Relaxed structures: amorphous Hf38Zr29La21Al12 oxide

A learned potential made each cell by melting and quenching, and DFT then relaxed it at 0 K.

A cell of the glass, with its volume free (Al4Hf13La8O64Zr10), relaxed in r2SCAN+rVV10:
99
Lattice="10.9446 0 0 0 10.9446 0 0 0 10.9446" pbc="T T T"
O 4.228 5.48 0.065
Hf 8.222 5.549 0.076
O 9.49 7.216 0.083
O 1.141 8.449 0.266
O 7.1 9.863 0.379
Al 7.417 2.122 0.515
O 4.178 9.064 0.472
O 6.976 3.879 0.564
La 10.566 1.148 0.677
Zr 8.836 9.014 0.845
Zr 2.504 4.312 0.862
O 6.632 6.579 0.957
O 4.438 3.325 1.186
O 3.8 0.6 1.296
Zr 0.374 6.798 1.34
Hf 2.525 9.845 1.38
O 6.342 1.105 1.668
O 1.575 2.687 1.69
O 9.481 5.222 1.738
Hf 5.585 4.957 1.839
O 8.686 2.171 1.868
O 9.735 10.308 2.078
La 5.665 8.346 2.347
O 1.704 5.629 2.469
O 1.816 8.234 2.635
O 7.944 8.425 2.583
Hf 4.753 1.951 2.66
O 4.314 6.345 2.702
O 1.206 10.934 2.733
O 10.302 7.622 2.994
O 7.295 5.012 3.132
Hf 8.87 3.718 3.195
O 3.873 9.688 3.195
Al 2.71 6.844 3.275
La 7.978 0.294 3.521
Hf 1.392 1.894 3.537
O 5.085 3.77 3.52
Zr 8.434 6.751 3.694
Zr 0.198 9.349 3.733
O 10.664 2.964 3.799
O 3.33 1.376 3.993
O 6.384 7.048 4.28
O 5.782 1.193 4.402
O 9.577 5.22 4.542
O 6.409 9.665 4.484
O 8.02 2.491 4.656
O 2.143 3.644 4.758
Hf 4.58 10.515 4.81
O 9.841 10.551 4.757
O 3.042 6.96 4.97
La 4.795 5.387 5.249
Zr 0.258 4.387 5.417
O 8.686 7.86 5.43
O 1.123 1.317 5.533
O 1.059 9.196 5.56
Hf 6.605 8.17 5.94
Hf 3.037 2.318 6.023
Zr 6.678 2.217 6.174
O 4.717 8.976 6.341
O 3.581 0.42 6.383
O 4.891 3.186 6.437
O 1.041 5.928 6.382
Zr 10.87 10.929 6.496
O 6.459 6.204 6.709
Zr 2.321 7.559 6.845
O 6.276 0.53 7.122
O 10.503 3.669 7.108
Al 9.192 7.912 7.157
O 9.241 1.062 7.349
O 7.529 3.582 7.589
O 2.254 2.785 7.691
O 9.166 6.274 7.739
O 3.639 6.362 7.733
O 7.582 8.553 7.657
O 10.096 9.334 7.707
Al 7.603 5.421 7.835
Hf 4.309 10.326 7.947
O 1.151 0.084 8.164
O 0.873 7.567 8.413
O 2.926 8.993 8.452
Zr 9.376 2.724 8.573
La 0.395 5.348 8.687
La 7.925 10.553 8.783
Hf 2.007 1.617 9.303
O 5.646 9.674 9.259
O 3.914 0.773 9.371
O 6.737 5.658 9.373
Hf 0.725 9.359 9.353
O 0.176 2.39 9.635
La 5.071 3.585 9.576
La 4.821 7.274 9.601
O 9.235 4.475 9.657
O 2.787 3.334 10.09
O 6.192 1.644 10.157
O 8.65 1.639 10.212
O 9.898 10.025 10.274
O 1.589 10.939 10.735
Hf 5.246 0.014 10.938
O 1.089 5.472 10.916

A cell of the glass, with its volume free (Al5Hf14La7O66Zr10), relaxed in r2SCAN+rVV10:
102
Lattice="11.0066 0 0 0 11.0066 0 0 0 11.0066" pbc="T T T"
O 4.236 3.842 0.103
O 1.489 1.663 0.322
O 0.355 4.337 0.533
Zr 1.72 7.711 0.502
Hf 7.669 8.717 0.653
O 2.526 5.827 0.762
O 5.521 8.111 0.785
O 0.935 9.712 0.852
O 3.443 0.143 1.082
O 8.72 3.151 1.124
Zr 10.808 2.534 1.183
La 4.8 5.841 1.321
O 9.467 9.735 1.314
O 8.407 6.957 1.421
O 0.156 6.862 1.649
O 6.839 10.084 1.929
Zr 2.393 1.331 2.33
Hf 1.313 5.187 2.297
La 4.609 9.687 2.43
O 1.5 3.213 2.47
O 3.144 7.754 2.522
O 6.058 3.965 2.687
Hf 10.909 10.099 2.652
O 0.059 1.21 2.818
O 9.978 4.824 2.835
Hf 8.075 3.944 2.929
O 4.074 1.866 3.105
Hf 9.52 6.805 3.12
O 3.402 5.159 3.193
O 2.107 10.571 3.371
Al 7.506 10.227 3.518
O 7.629 5.784 3.677
O 10.647 8.459 3.732
O 9.179 10.761 3.705
O 7.991 8.503 3.887
Zr 4.489 3.578 3.988
O 8.424 2.512 4.236
O 1.221 5.991 4.186
Zr 3.389 7.006 4.454
O 5.224 8.105 4.491
O 6.164 10.782 4.493
Zr 10.145 1.417 4.861
Hf 6.958 7.052 5.101
Al 1.966 10.308 5.122
O 2.749 3.181 5.213
O 5.116 5.691 5.173
O 9.22 6.785 5.24
O 0.228 10.604 5.171
O 10.919 3.281 5.284
Hf 9.533 9.184 5.354
O 2.67 8.726 5.481
Hf 1.46 4.6 5.626
O 5.048 2.808 5.741
O 8.704 0.189 6.018
O 2.968 0.344 6.139
La 7.088 2.276 6.303
La 5.049 9.883 6.251
O 2.837 5.998 6.352
O 7.87 8.631 6.418
Al 10.008 6.623 6.766
O 10.729 8.234 6.778
O 10.531 1.527 7.047
Zr 3.413 2.164 7.005
O 8.702 4.111 6.959
O 0.212 5.437 7.074
O 6.695 6.49 7.088
Zr 4.725 5.714 7.261
O 1.602 3.349 7.524
Hf 10.539 3.469 7.485
Al 9.307 0.478 7.623
O 5.393 0.988 7.555
O 6.251 4.166 7.678
O 4.229 7.741 7.759
Al 7.701 5.202 7.954
La 1.761 7.992 7.988
O 8.973 6.524 8.21
O 3.948 3.955 8.272
O 6.29 9.441 8.257
O 9.557 10.041 8.445
O 8.082 1.416 8.453
Hf 8.153 8.522 8.492
O 2.986 1.526 9.009
Hf 6.224 0.308 9.294
O 1.059 10.09 9.305
O 10.113 3.513 9.428
Hf 5.536 3.94 9.623
O 5.043 5.988 9.604
Zr 5.089 8.18 9.611
O 7.634 4.521 9.745
O 0.859 6.9 9.856
O 7.075 7.618 9.924
O 4.601 10.367 9.879
La 2.191 3.73 9.98
O 6.4 2.14 10.245
Hf 8.432 2.573 10.168
O 9.455 8.304 10.237
O 3.073 8.445 10.22
O 7.692 10.242 10.237
Zr 2.63 11.002 10.236
Hf 10.29 10.14 10.43
La 9.741 5.979 10.634
O 9.861 1.165 10.794

A cell of the glass, with its volume free (Al4Hf13La8O66Zr11), relaxed in r2SCAN+rVV10:
102
Lattice="11.1313 0 0 0 11.1313 0 0 0 11.1313" pbc="T T T"
O 3.76 5.286 0.004
Zr 10.7 10.733 0.038
O 10.563 1.787 0.139
O 1.937 2.904 0.201
O 4.385 1.642 0.312
O 1.655 0.16 0.394
Al 8.037 5.515 0.799
O 7.071 1.93 0.903
O 8.913 4.003 0.972
O 4.986 7.235 1.013
O 9.48 6.594 1.143
O 0.47 9.05 1.298
O 3.092 8.906 1.537
Zr 8.885 1.989 1.661
Zr 10.675 4.857 1.679
O 1.559 5.132 1.69
Zr 3.03 6.724 1.711
O 9.667 0.038 1.753
Zr 1.222 1.796 1.812
La 4.745 3.528 1.833
O 7.293 8.697 1.797
O 6.794 5.467 2.016
O 10.81 2.931 2.503
La 9.361 8.837 2.529
Zr 6.291 7.332 2.622
O 2.652 2.695 2.876
Hf 1.667 9.314 3.046
O 3.872 5.349 3.223
O 1.134 0.327 3.251
O 1.996 7.334 3.338
O 8.163 1.63 3.481
O 10.485 5.724 3.495
O 5.394 2.42 3.793
O 3.23 10.084 4.01
Al 7.349 0.259 4.245
O 7.929 7.303 4.16
O 4.986 7.543 4.208
La 1.541 4.755 4.321
O 6.235 9.999 4.335
O 0.133 9.056 4.417
O 8.715 10.255 4.464
O 8.35 4.216 4.634
La 3.357 1.27 4.66
Al 4.506 5.943 4.793
La 10.596 0.638 5.009
Hf 6.768 3.183 5.064
Zr 9.239 5.852 5.12
O 0.397 2.808 5.334
Hf 4.509 9.342 5.301
O 5.561 4.742 5.449
Zr 7.603 8.871 5.643
O 7.145 1.236 5.697
O 11.093 5.525 6.007
O 2.86 3.273 6.089
O 3.299 6.198 6.058
Al 10.909 8.556 6.071
O 4.638 11.112 6.187
O 9.319 7.813 6.271
O 1.685 0.69 6.413
O 5.867 8.493 6.622
O 10.863 10.083 6.915
O 2.953 9.202 6.964
Zr 1.245 2.61 7.105
O 7.869 10.3 7.101
O 9.774 1.577 7.244
O 6.776 3.145 7.214
O 0.827 7.655 7.174
O 8.811 5.334 7.456
Hf 7.851 1.218 7.563
Hf 2.717 7.255 7.624
La 4.462 3.864 7.702
Hf 1.417 10.426 7.877
Zr 10.824 5.76 7.974
La 5.09 10.164 8.334
O 11.079 3.717 8.399
O 5.664 5.798 8.397
O 1.801 5.766 8.632
Hf 7.393 4.623 8.722
O 0.995 1.14 8.829
O 4.522 1.531 8.822
O 2.555 3.31 8.952
La 8.51 9.104 9.045
O 10.053 7.244 9.133
O 6.886 0.364 9.18
Hf 10.199 2.08 9.291
O 8.293 2.739 9.261
O 3.684 7.932 9.397
O 3.003 10.569 9.41
O 9.613 0.102 9.513
O 6.344 8.525 9.654
O 0.688 9.335 9.724
O 5.882 3.697 9.865
Zr 2.867 1.514 10.039
Hf 5.405 6.887 10.137
Hf 6.075 1.826 10.308
O 7.393 5.915 10.359
Hf 1.966 4.759 10.462
O 11.111 5.326 10.73
Hf 2.397 9.194 10.839
Hf 10.858 7.462 10.911
O 1.788 7.188 11.113
O 9.493 9.021 11.119

A cell of the glass, with its volume free (Al5Hf14La7O66Zr10), relaxed in r2SCAN+rVV10:
102
Lattice="10.9356 0 0 0 10.9356 0 0 0 10.9356" pbc="T T T"
O 3.841 0.474 0.001
O 4.041 5.753 0.231
O 0.61 8.907 0.246
O 1.401 6.403 0.301
O 3.169 8.391 0.289
O 1.309 0.506 0.379
O 2.201 3.04 0.48
O 8.362 7.159 0.495
O 10.107 1.921 0.947
Hf 7.185 8.805 0.903
Zr 5.908 1.024 0.986
Al 4.415 7.351 1.062
O 7.438 2.2 1.16
Al 1.689 7.879 1.358
O 4.592 2.408 1.644
O 8.525 4.515 1.566
Zr 2.748 1.283 1.725
La 10.377 10.424 1.734
Al 8.67 6.206 1.977
La 1.626 4.746 2.065
O 5.413 8.3 2.14
La 6.047 4.405 2.216
O 10.357 6.555 2.335
O 2.991 6.938 2.365
Hf 9.034 2.734 2.462
O 8.411 9.037 2.629
O 6.173 10.712 2.601
O 1.053 8.687 2.879
O 3.49 10.628 2.869
O 10.777 3.498 3.149
O 9.056 0.777 3.247
O 2.368 2.65 3.244
O 7.359 6.432 3.152
O 1.011 0.51 3.297
Al 4.843 9.485 3.312
O 3.904 4.732 3.501
O 7.342 3.056 3.611
Hf 7.682 10.425 3.925
Hf 10.805 7.28 4.133
O 1.287 5.933 4.428
Hf 3.306 6.542 4.417
O 3.529 8.635 4.375
Hf 1.98 9.998 4.39
Hf 0.579 2.149 4.467
O 6.022 9.15 4.644
Hf 3.532 3.136 4.895
Hf 7.249 7.382 4.988
O 5.224 6.699 5.142
O 9.236 6.679 5.23
O 9.573 2.471 5.298
O 0.33 8.91 5.254
O 3.018 1.166 5.409
O 7.166 0.72 5.543
O 8.26 9.201 5.537
Hf 7.524 2.727 5.557
O 1.644 3.423 5.647
O 5.448 3.184 5.665
O 7.465 4.847 5.679
O 3.533 4.92 6.028
O 0.505 0.974 6.192
O 2.395 7.153 6.402
O 2.318 9.831 6.434
Zr 5.561 5.122 6.499
Al 7.639 10.391 6.705
Zr 1.525 5.183 6.822
La 4.437 8.612 6.801
Zr 9.007 5.406 6.99
O 6.926 6.854 7.033
O 10.629 4.165 7.154
Hf 0.794 8.524 7.247
Hf 2.311 0.799 7.337
Hf 10.198 2.149 7.336
O 0.003 6.567 7.314
O 8.949 0.219 7.53
O 8.306 3.179 7.489
O 6.237 10.089 7.706
O 3.976 1.699 8.165
O 1.198 2.211 8.422
O 5.627 4.586 8.387
O 9.954 8.625 8.376
O 4.581 6.985 8.517
O 3.528 10.14 8.584
O 0.88 10.465 8.603
O 2.364 4.985 8.676
O 8.408 5.692 8.926
O 1.805 8.062 8.958
Zr 5.207 0.222 9.097
Zr 9.775 10.413 9.204
O 9.813 1.615 9.328
Zr 6.41 6.228 9.428
Hf 2.934 6.586 9.673
O 6.032 1.895 9.923
La 4.163 3.381 9.867
La 8.157 3.345 10.08
La 10.333 6.8 10.067
Zr 2.214 9.938 10.19
O 10.54 4.269 10.324
Zr 0.474 2.528 10.393
O 6.198 10.263 10.741
O 6.382 4.722 10.796
O 5.865 7.582 10.81
O 8.793 9.884 10.872

A cell of the glass, with its volume free (Al4Hf14La8O66Zr10), relaxed in r2SCAN+rVV10:
102
Lattice="11.123 0 0 0 11.123 0 0 0 11.123" pbc="T T T"
O 5.821 4.5 0.111
O 9.19 5.191 0.149
O 3.039 9.969 0.197
O 8.641 11.03 0.642
Hf 0.987 2.44 0.692
O 4.916 7.291 0.739
O 5.038 2.064 1.021
Zr 1.091 10.186 1.088
La 9.915 7.216 1.196
O 1.629 4.265 1.3
Hf 6.547 8.324 1.325
O 2.164 0.95 1.419
O 10.16 2.492 1.594
Al 6.422 4.878 1.743
O 7.178 6.389 2.111
O 1.113 8.407 2.187
O 7.305 3.506 2.458
O 8.418 8.624 2.51
O 6.038 9.875 2.517
O 4.89 4.618 2.556
O 10.989 10.769 2.623
O 10.529 5.545 2.82
Zr 5.052 2.571 2.983
Hf 9.36 3.774 3.005
La 8.351 10.957 2.963
Hf 1.273 4.758 3.151
O 2.667 6.214 3.502
O 3.905 1.072 3.872
O 6.409 1.269 3.936
O 2.984 3.577 3.9
Hf 2.008 8.1 3.924
O 3.578 9.193 3.938
O 0.164 3.384 3.991
O 9.009 2.119 4.137
Zr 5.114 10.469 4.205
La 7.74 7.338 4.267
Hf 4.342 5.411 4.381
Al 0.065 10.689 4.353
O 8.389 4.643 4.732
O 5.483 6.963 4.656
O 7.035 9.611 4.932
O 0.988 0.902 4.997
O 5.526 3.774 4.991
O 9.597 10.396 5.021
Hf 2.593 2 5.127
O 0.855 9.306 5.069
Zr 7.355 2.643 5.221
O 1.335 6.942 5.644
O 9.429 7.283 6.011
La 10.537 2.385 6.125
O 4.861 10.357 6.192
O 8.287 1.106 6.41
O 3.707 5.44 6.354
O 1.776 3.358 6.485
Hf 8.129 10.208 6.513
O 10.748 4.741 6.572
Hf 8.822 5.403 6.672
Zr 11.113 8.298 6.687
O 3.492 1.633 6.88
O 6.018 2.201 6.913
Zr 1.506 5.363 6.995
La 5.257 7.929 7.022
O 8.455 3.381 7.059
O 6.723 5.665 7.056
Zr 5.298 4.142 7.254
O 7.327 8.628 7.623
O 9.845 9.769 7.701
Hf 4.73 0.28 7.899
O 0.642 1.38 7.958
O 6.838 0.024 8.101
O 0.434 6.855 8.131
O 1.154 9.233 8.221
Hf 7.567 1.96 8.303
Hf 2.322 2.507 8.433
O 3.892 3.898 8.642
O 9.099 5.651 8.623
O 4.477 9.552 8.627
O 6.475 3.689 8.919
O 1.456 4.526 8.912
Zr 0.127 10.85 8.924
O 2.915 0.578 9.116
O 9.289 0.822 9.096
O 5.048 6.894 9.16
Al 0.968 7.867 9.584
O 5.234 1.44 9.669
Zr 10.579 5.014 9.814
La 7.13 5.946 9.771
La 7.905 9.807 9.754
O 2.605 7.399 9.989
O 10.838 3.033 10.285
Hf 4.254 8.514 10.333
O 7.638 2.286 10.487
O 2.582 2.615 10.55
Al 5.959 2.831 10.575
La 3.311 5.255 10.591
O 0.147 9.189 10.595
O 0.336 6.543 10.708
O 0.228 0.594 10.892
O 5.933 9.589 10.949
Zr 3.667 0.812 11.008
Hf 9.373 1.575 11.024
O 7.974 7.86 10.996

A cell of the glass, with its volume free (Al3Hf13La7O63Zr11), relaxed in r2SCAN+rVV10:
97
Lattice="10.9198 0 0 0 10.9198 0 0 0 10.9198" pbc="T T T"
La 5.594 0.32 0.13
O 7.513 1.961 0.108
O 6.807 8.196 0.056
O 7.183 4.877 0.16
O 3.408 0.871 0.439
Zr 2.773 4.564 0.486
Zr 9.2 1.078 0.809
Hf 10.736 6.072 0.901
Hf 8.47 8.78 0.887
O 2.776 7.979 1.29
O 2.121 2.898 1.614
Zr 5.896 4.417 1.713
La 5.082 8.082 1.719
O 1.202 10.782 1.799
O 4.06 5.346 1.917
O 6.726 10.04 1.926
O 1.35 5.155 1.969
O 5.117 2.047 2.243
O 0.126 7.729 2.175
O 9.23 10.407 2.21
O 10.134 2.019 2.283
O 9.761 4.891 2.307
Hf 3.134 1.29 2.479
O 6.381 6.232 2.456
O 8.549 7.798 2.707
Hf 1.803 8.95 2.716
Hf 0.488 3.536 2.888
O 7.208 3.425 3.039
O 3.496 10.212 3.008
Hf 10.597 0.448 3.642
Al 8.58 4.401 3.552
O 1.373 1.637 3.675
Al 7.298 7.027 3.706
Al 10.066 8.056 3.705
Zr 7.465 10.156 3.87
O 2.81 7.764 3.999
O 0.255 9.459 4.039
O 6.191 8.365 4.079
Hf 5.716 2.361 4.227
La 3.254 5.508 4.179
O 8.681 0.843 4.309
O 3.679 2.063 4.302
O 9.798 3.56 4.489
O 1.358 4.231 4.576
O 5.173 4.27 4.577
O 5.945 0.273 4.743
O 7.927 5.694 4.657
O 8.738 8.795 4.946
O 10.48 6.884 5.027
La 4.209 9.216 5.22
O 10.907 1.073 5.617
Zr 2.167 1.591 5.66
Zr 10.858 5.027 5.895
O 6.898 2.52 6.022
O 2.275 10.498 6.063
Zr 9.107 1.875 6.156
O 4.505 6.728 6.259
La 6.452 4.893 6.548
Hf 9.542 7.99 6.64
O 7.908 0.176 6.705
O 4.101 1.524 6.72
O 9.908 3.631 6.935
O 1.577 5.638 6.887
O 1.822 2.863 7.132
Hf 5.983 0.714 7.195
O 5.125 9.868 7.168
O 10.576 9.463 7.514
O 9.632 6.211 7.58
O 4.316 4.358 7.743
Hf 3.302 6.131 7.681
Hf 1.588 9.905 7.833
O 8.145 8.538 7.921
O 2.622 8.208 7.993
O 9.65 1.29 8.138
Zr 3.478 2.62 8.363
O 6.764 6.257 8.433
Hf 8.734 10.45 8.46
O 7.875 3.977 8.569
O 2.155 0.714 8.75
La 5.813 8.322 8.778
O 5.438 1.937 8.892
La 0.01 3.16 8.922
O 6.787 10.713 9.002
Zr 8.503 5.881 9.375
O 3.947 6.535 9.57
O 2.246 3.447 9.783
Hf 6.606 3.347 9.891
O 1.253 9.487 9.942
Zr 2.624 7.94 10.227
O 10.018 4.796 10.337
O 4.298 9.184 10.468
O 9.016 10.284 10.522
O 1.516 6.179 10.6
Zr 1.578 0.396 10.75
O 10.822 1.51 10.654
O 9.383 7.289 10.779
O 4.816 3.743 10.911
